Relaxed crystal structures

Ba3CaSi2O8 (P-3m1), relaxed in r2SCAN:
{"group": "P-3m1", "cell": {"a": 5.778, "c": 7.388}, "sites": [["Ba", "1a", 0, 0, 0], ["Ba", "2d", "1/3", "2/3", 0.3289], ["Ca", "1b", 0, 0, 0.5], ["Si", "2d", "1/3", "2/3", 0.7778], ["O", "2d", "1/3", "2/3", 0.9949], ["O", "6i", 0.1808, 0.8192, 0.6931]]}

BaTh2O2N2 (R-3m), relaxed in r2SCAN:
{"group": "R-3m", "cell": {"a": 3.843, "c": 29.181}, "sites": [["Ba", "3a", 0, 0, 0], ["Th", "6c", 0, 0, 0.2236], ["N", "6c", 0, 0, 0.4001], ["O", "6c", 0, 0, 0.1387]]}

BaCe2O2N2 (R-3m), relaxed in r2SCAN:
{"group": "R-3m", "cell": {"a": 3.74, "c": 28.733}, "sites": [["Ba", "3a", 0, 0, 0], ["Ce", "6c", 0, 0, 0.2228], ["N", "6c", 0, 0, 0.4002], ["O", "6c", 0, 0, 0.1377]]}

BaTh3ON4 (R3m), relaxed in r2SCAN:
{"group": "R3m", "cell": {"a": 3.84, "c": 38.026}, "sites": [["Ba", "3a", 0, 0, 0], ["Th", "3a", 0, 0, 0.4161], ["Th", "3a", 0, 0, 0.1666], ["Th", "3a", 0, 0, 0.5811], ["O", "3a", 0, 0, 0.1025], ["N", "3a", 0, 0, 0.7142], ["N", "3a", 0, 0, 0.4822], ["N", "3a", 0, 0, 0.88], ["N", "3a", 0, 0, 0.2779]]}

Ba2CeZrO6 (R-3), relaxed in r2SCAN:
{"group": "R-3", "cell": {"a": 6.114, "c": 14.835}, "sites": [["Ba", "6c", 0, 0, 0.2507], ["Ce", "3a", 0, 0, 0], ["Zr", "3b", 0, 0, 0.5], ["O", "18f", 0.2238, 0.3452, 0.0854]]}

Ba2ThSnO6 (R-3), relaxed in r2SCAN:
{"group": "R-3", "cell": {"a": 6.141, "c": 14.902}, "sites": [["Ba", "6c", 0, 0, 0.2514], ["Th", "3a", 0, 0, 0], ["Sn", "3b", 0, 0, 0.5], ["O", "18f", 0.2242, 0.3512, 0.0866]]}

BaThZr2ON4 (P4/mmm), relaxed in r2SCAN:
{"group": "P4/mmm", "cell": {"a": 4.165, "c": 8.109}, "sites": [["Ba", "1a", 0, 0, 0], ["Th", "1b", 0, 0, 0.5], ["Zr", "2h", 0.5, 0.5, 0.2543], ["O", "1c", 0.5, 0.5, 0], ["N", "4i", 0, 0.5, 0.3157]]}

BaAcZrNbON4 (P4mm), relaxed in r2SCAN:
{"group": "P4mm", "cell": {"a": 4.154, "c": 8.299}, "sites": [["Ba", "1a", 0, 0, 0], ["Ac", "1a", 0, 0, 0.5023], ["Nb", "1b", 0.5, 0.5, 0.2357], ["Zr", "1b", 0.5, 0.5, 0.7506], ["O", "1b", 0.5, 0.5, 0.0034], ["N", "2c", 0.5, 0, 0.2742], ["N", "2c", 0.5, 0, 0.692]]}

Ba2ThZr4N8 (I4/mmm), relaxed in r2SCAN:
{"group": "I4/mmm", "cell": {"a": 4.176, "c": 27.556}, "sites": [["Ba", "4e", 0, 0, 0.1375], ["Th", "2a", 0, 0, 0], ["Zr", "4e", 0, 0, 0.4265], ["Zr", "4e", 0, 0, 0.2765], ["N", "8g", 0, 0.5, 0.0548], ["N", "4e", 0, 0, 0.3489], ["N", "4d", 0, 0.5, 0.25]]}

Ba2ThZr4N8 (R-3m), relaxed in r2SCAN:
{"group": "R-3m", "cell": {"a": 3.517, "c": 63.59}, "sites": [["Th", "3a", 0, 0, 0], ["Ba", "6c", 0, 0, 0.3862], ["Zr", "6c", 0, 0, 0.2313], ["Zr", "6c", 0, 0, 0.1454], ["N", "6c", 0, 0, 0.3119], ["N", "6c", 0, 0, 0.0838], ["N", "6c", 0, 0, 0.4525], ["N", "6c", 0, 0, 0.1804]]}

Ba2ThZr4N8 (I4mm), relaxed in r2SCAN:
{"group": "I4mm", "cell": {"a": 4.139, "c": 28.46}, "sites": [["Ba", "2a", 0, 0, 0.1272], ["Ba", "2a", 0, 0, 0.8715], ["Th", "2a", 0, 0, 0.7243], ["Zr", "2a", 0, 0, 0.0008], ["Zr", "2a", 0, 0, 0.5672], ["Zr", "2a", 0, 0, 0.4365], ["Zr", "2a", 0, 0, 0.2907], ["N", "4b", 0, 0.5, 0.0494], ["N", "4b", 0, 0.5, 0.9541], ["N", "4b", 0, 0.5, 0.2639], ["N", "2a", 0, 0, 0.6432], ["N", "2a", 0, 0, 0.3608]]}
